Relaxed structures: La2AgAl7

One point defect at a time was put into La2AgAl7: Al vacancy (site 4 of 5); Ag vacancy; La vacancy (next to 16 Al). The perfect cell has 40 atoms. Its lattice was held, and the atoms relaxed.

La2AgAl7 (P4mm), relaxed in PBEsol:
{"group": "P4mm", "cell": {"a": 4.313, "c": 11.109}, "sites": [["Ag", "1a", 0, 0, 0.3781], ["Al", "1a", 0, 0, 0.6038], ["Al", "1b", 0.5, 0.5, 0.1105], ["Al", "1b", 0.5, 0.5, 0.8822], ["Al", "2c", 0, 0.5, 0.25], ["Al", "2c", 0, 0.5, 0.7455], ["La", "1a", 0, 0, 0.997], ["La", "1b", 0.5, 0.5, 0.505]]}

A neutral Al vacancy (site 4 of 5) in La2AgAl7 (P4mm), 40-atom cell, relaxed in r2SCAN:
{"group": "Imm2", "cell": {"a": 8.719, "b": 8.719, "c": 22.245}, "sites": [["Ag", "4d", 0, 0.2491, 0.3092], ["Ag", "4d", 0, 0.2518, 0.8122], ["Al", "2a", 0, 0, 0.1285], ["Al", "2a", 0, 0, 0.376], ["Al", "2a", 0, 0, 0.6239], ["Al", "2a", 0, 0, 0.8751], ["Al", "2b", 0, 0.5, 0.3738], ["Al", "2b", 0, 0.5, 0.6267], ["Al", "2b", 0, 0.5, 0.877], ["Al", "4c", 0.2219, 0.5, 0.0665], ["Al", "4c", 0.2479, 0.5, 0.4436], ["Al", "4c", 0.2497, 0, 0.0587], ["Al", "4c", 0.2498, 0, 0.4487], ["Al", "4d", 0, 0.2505, 0.6976], ["Al", "4d", 0, 0.2677, 0.1921], ["Al", "8e", 0.2466, 0.2536, 0.627], ["Al", "8e", 0.2482, 0.2466, 0.3754], ["La", "4c", 0.2461, 0, 0.7462], ["La", "4c", 0.2469, 0, 0.247], ["La", "4d", 0, 0.2453, 0.0003], ["La", "4d", 0, 0.2487, 0.5012]]}

A neutral Al vacancy (site 4 of 5) in La2AgAl7 (P4mm), 40-atom cell, relaxed in PBEsol:
{"group": "Imm2", "cell": {"a": 8.627, "b": 8.627, "c": 22.218}, "sites": [["Ag", "4d", 0, 0.2477, 0.3074], ["Ag", "4d", 0, 0.2532, 0.8124], ["Al", "2a", 0, 0, 0.1287], ["Al", "2a", 0, 0, 0.3764], ["Al", "2a", 0, 0, 0.622], ["Al", "2a", 0, 0, 0.8743], ["Al", "2b", 0, 0.5, 0.3717], ["Al", "2b", 0, 0.5, 0.627], ["Al", "2b", 0, 0.5, 0.8779], ["Al", "4c", 0.197, 0.5, 0.0707], ["Al", "4c", 0.2462, 0.5, 0.4429], ["Al", "4c", 0.2494, 0, 0.0572], ["Al", "4c", 0.2498, 0, 0.4519], ["Al", "4d", 0, 0.2492, 0.699], ["Al", "4d", 0, 0.2747, 0.1908], ["Al", "8e", 0.2436, 0.2557, 0.627], ["Al", "8e", 0.2466, 0.2438, 0.3751], ["La", "4c", 0.2454, 0, 0.7468], ["La", "4c", 0.2462, 0, 0.2463], ["La", "4d", 0, 0.243, 0.9986], ["La", "4d", 0, 0.2493, 0.5015]]}

A neutral Ag vacancy in La2AgAl7 (P4mm), 40-atom cell, relaxed in r2SCAN:
{"group": "I4mm", "cell": {"a": 8.719, "c": 22.245}, "sites": [["Ag", "2a", 0, 0, 0.8114], ["Ag", "4b", 0, 0.5, 0.3133], ["Al", "2a", 0, 0, 0.205], ["Al", "2a", 0, 0, 0.697], ["Al", "4b", 0, 0.5, 0.198], ["Al", "8c", 0.2462, 0.2462, 0.4433], ["Al", "8c", 0.2495, 0.2495, 0.0592], ["Al", "8d", 0, 0.2326, 0.3702], ["Al", "8d", 0, 0.2465, 0.1283], ["Al", "8d", 0, 0.2486, 0.8765], ["Al", "8d", 0, 0.2518, 0.6273], ["La", "2a", 0, 0, 0.0027], ["La", "2a", 0, 0, 0.5033], ["La", "4b", 0, 0.5, 0.0004], ["La", "8c", 0.2492, 0.2492, 0.7481]]}

A neutral Ag vacancy in La2AgAl7 (P4mm), 40-atom cell, relaxed in PBEsol:
{"group": "I4mm", "cell": {"a": 8.627, "c": 22.218}, "sites": [["Ag", "2a", 0, 0, 0.8114], ["Ag", "4b", 0, 0.5, 0.3126], ["Al", "2a", 0, 0, 0.2147], ["Al", "2a", 0, 0, 0.6975], ["Al", "4b", 0, 0.5, 0.1985], ["Al", "8c", 0.2449, 0.2449, 0.4432], ["Al", "8c", 0.2478, 0.2478, 0.0586], ["Al", "8d", 0, 0.2312, 0.3677], ["Al", "8d", 0, 0.2415, 0.1302], ["Al", "8d", 0, 0.2495, 0.876], ["Al", "8d", 0, 0.2518, 0.627], ["La", "2a", 0, 0, 0.0012], ["La", "2a", 0, 0, 0.5033], ["La", "4b", 0, 0.5, 0.0005], ["La", "8c", 0.2475, 0.2475, 0.7479]]}

A neutral La vacancy (next to 16 Al) in La2AgAl7 (P4mm), 40-atom cell, relaxed in r2SCAN:
{"group": "I4mm", "cell": {"a": 8.719, "c": 22.245}, "sites": [["Ag", "2a", 0, 0, 0.312], ["Ag", "2a", 0, 0, 0.8099], ["Ag", "4b", 0, 0.5, 0.3111], ["Al", "2a", 0, 0, 0.1984], ["Al", "2a", 0, 0, 0.697], ["Al", "4b", 0, 0.5, 0.1972], ["Al", "8c", 0.2447, 0.2447, 0.9448], ["Al", "8c", 0.2459, 0.2459, 0.0593], ["Al", "8d", 0, 0.2485, 0.6263], ["Al", "8d", 0, 0.2491, 0.8745], ["Al", "8d", 0, 0.2492, 0.1277], ["Al", "8d", 0, 0.2503, 0.3768], ["La", "2a", 0, 0, 0.5003], ["La", "4b", 0, 0.5, 0.0008], ["La", "8c", 0.2497, 0.2497, 0.7475]]}

A neutral La vacancy (next to 16 Al) in La2AgAl7 (P4mm), 40-atom cell, relaxed in PBEsol:
{"group": "I4mm", "cell": {"a": 8.627, "c": 22.218}, "sites": [["Ag", "2a", 0, 0, 0.312], ["Ag", "2a", 0, 0, 0.8094], ["Ag", "4b", 0, 0.5, 0.3107], ["Al", "2a", 0, 0, 0.1994], ["Al", "2a", 0, 0, 0.6973], ["Al", "4b", 0, 0.5, 0.1982], ["Al", "8c", 0.2441, 0.2441, 0.945], ["Al", "8c", 0.2452, 0.2452, 0.0588], ["Al", "8d", 0, 0.2491, 0.6263], ["Al", "8d", 0, 0.2495, 0.8735], ["Al", "8d", 0, 0.2498, 0.1284], ["Al", "8d", 0, 0.2506, 0.3766], ["La", "2a", 0, 0, 0.5005], ["La", "4b", 0, 0.5, 0.0011], ["La", "8c", 0.2498, 0.2498, 0.7476]]}
